Relaxed point defects in CoZr4As6O24 (P-1)

Each is one defect in a periodic cell, named by the atoms that it adds and removes. Nearby atoms may have rearranged, and its site needn't be the most stable one. Unless it was free, the lattice is the bulk crystal's, which may come from another functional.

One O vacancy (As24Co4O95Zr16, net moment 12 μB), relaxed in r2SCAN+U:
139
Lattice="9.1452 -9.2708 -0.0457 -18.2766 -0.0184 0.013 9.2954 -18.5825 -12.9046" pbc="T T T"
O 7.887 -27.293 -12.652
O 17.14 -27.17 -12.685
As 13.567 -25.53 -12.737
O 10.945 -22.871 -12.625
O 2.069 -22.754 -12.483
O -4.788 -19.695 -12.28
O 3.212 -26.201 -12.052
O 5.446 -22.036 -12.066
O 4.118 -19.706 -12.117
O 12.221 -26.24 -11.962
O -3.358 -21.956 -11.984
O 5.596 -24.845 -11.942
Zr 6.979 -23.318 -11.559
O 14.482 -24.808 -11.544
Zr -6.539 -19.057 -11.492
O -0.46 -22.319 -11.394
Zr -2.159 -23.521 -11.316
Zr 2.383 -19.057 -11.346
O 8.25 -24.952 -11.226
As 10.322 -22.274 -11.177
O 8.674 -22.109 -11.201
As 1.181 -22.319 -11.148
As 8.411 -17.496 -11.07
As -0.87 -17.368 -11.124
O -8.163 -17.678 -10.879
O 11.048 -20.81 -10.797
O 0.799 -17.645 -10.792
O -10.12 -15.882 -10.769
O 1.654 -20.795 -10.626
Co -7.003 -16.064 -10.546
Co 2.014 -16.06 -10.47
O 1.61 -23.508 -9.996
O 10.795 -23.444 -10.025
O 7.648 -18.501 -9.996
O -1.785 -18.102 -9.953
O -5.805 -18.589 -9.659
O 6.533 -23.016 -9.583
O 3.137 -18.585 -9.529
O 6.591 -13.671 -9.371
O 5.836 -20.458 -8.764
O -6.025 -16.076 -8.826
O 3.071 -16.048 -8.791
O -3.306 -20.386 -8.674
O -5.11 -13.255 -8.612
O 4.03 -13.171 -8.644
As -3.504 -12.822 -8.453
O 5.396 -17.519 -8.37
As 5.622 -12.732 -8.362
As -5.488 -17.624 -8.316
As 3.737 -17.565 -8.331
Zr 6.994 -18.868 -8.042
Zr -2.154 -18.777 -7.998
O -3.868 -17.562 -7.967
O -0.571 -20.114 -7.887
Zr -6.765 -14.196 -7.863
Zr 2.417 -14.143 -7.848
O -0.676 -11.009 -7.629
O -0.872 -17.311 -7.392
O 9.846 -15.259 -7.394
O 0.651 -15.098 -7.38
O -7.597 -12.445 -7.44
O 8.282 -17.452 -7.333
O 1.604 -12.399 -7.295
O 11.86 -18.069 -7.033
O -3.036 -13.204 -6.867
O 3.125 -17.982 -6.85
O 5.987 -13.107 -6.765
As -8.786 -11.552 -6.648
As 0.344 -11.643 -6.473
As 8.997 -16.287 -6.374
As -0.162 -16.185 -6.392
O 3.312 -14.717 -6.177
O -5.92 -14.662 -6.116
O -2.924 -9.903 -6.112
O -11.69 -9.966 -5.963
O -9.677 -12.596 -5.696
O 7.775 -15.414 -5.622
O -8.023 -10.452 -5.649
O -1.401 -15.413 -5.546
O -0.468 -12.736 -5.497
O 1.005 -10.511 -5.435
O -8.259 -7.588 -5.237
Zr -2.256 -13.666 -5.091
Zr 6.974 -13.654 -5.081
O 0.854 -7.652 -5.143
Zr 2.382 -9.081 -4.955
O 4.064 -10.315 -4.912
Zr -6.781 -9.007 -4.903
As -5.491 -15.104 -4.552
As 3.706 -15.035 -4.562
As 5.708 -10.305 -4.607
As -3.491 -10.238 -4.586
O -5.158 -10.327 -4.543
O 3.575 -7.471 -4.357
O 5.293 -14.591 -4.314
O -3.948 -14.525 -4.28
O -5.654 -7.389 -4.197
O -2.763 -11.717 -4.09
O 6.246 -11.813 -4.006
O 2.698 -14.062 -3.619
O -2.951 -9.083 -3.498
O 6.048 -9.205 -3.384
O -15.688 -5.058 -3.429
O 7.898 -13.704 -3.184
O -7.517 -9.404 -2.989
O -10.651 -4.482 -2.961
O 2.037 -9.556 -2.922
Co -1.468 -11.817 -2.494
O -0.622 -9.917 -2.296
O -10.656 -7.203 -2.334
O -7.873 -12.058 -2.19
Co 7.2 -12.128 -2.196
O 0.803 -12.027 -2.087
O 8.346 -10.354 -2.028
O -1.578 -6.861 -1.976
As -8.23 -10.438 -1.912
As 0.986 -10.336 -1.907
As -10.22 -5.675 -1.815
As -0.653 -5.4 -1.783
Zr -2.262 -8.662 -1.635
O -8.564 -5.599 -1.607
Zr -6.902 -4.381 -1.636
Zr 2.555 -4.259 -1.575
Zr 6.799 -8.876 -1.54
O -5.505 -2.841 -1.358
O -14.229 -3.006 -1.316
O -2.781 -10.871 -1.142
O -5.519 -5.796 -1.1
O -4.124 -8.132 -0.986
O -3.125 -1.594 -0.988
O 3.649 -5.853 -0.933
O 5.125 -8.09 -0.706
O -1.701 -4.446 -0.689
O -11.088 -5.284 -0.451
O -16.879 -0.758 -0.315
O -7.824 -0.7 -0.266
As -13.186 -2.271 -0.193
As -4.45 -2.281 -0.181
As -4.828 -6.92 -0.077
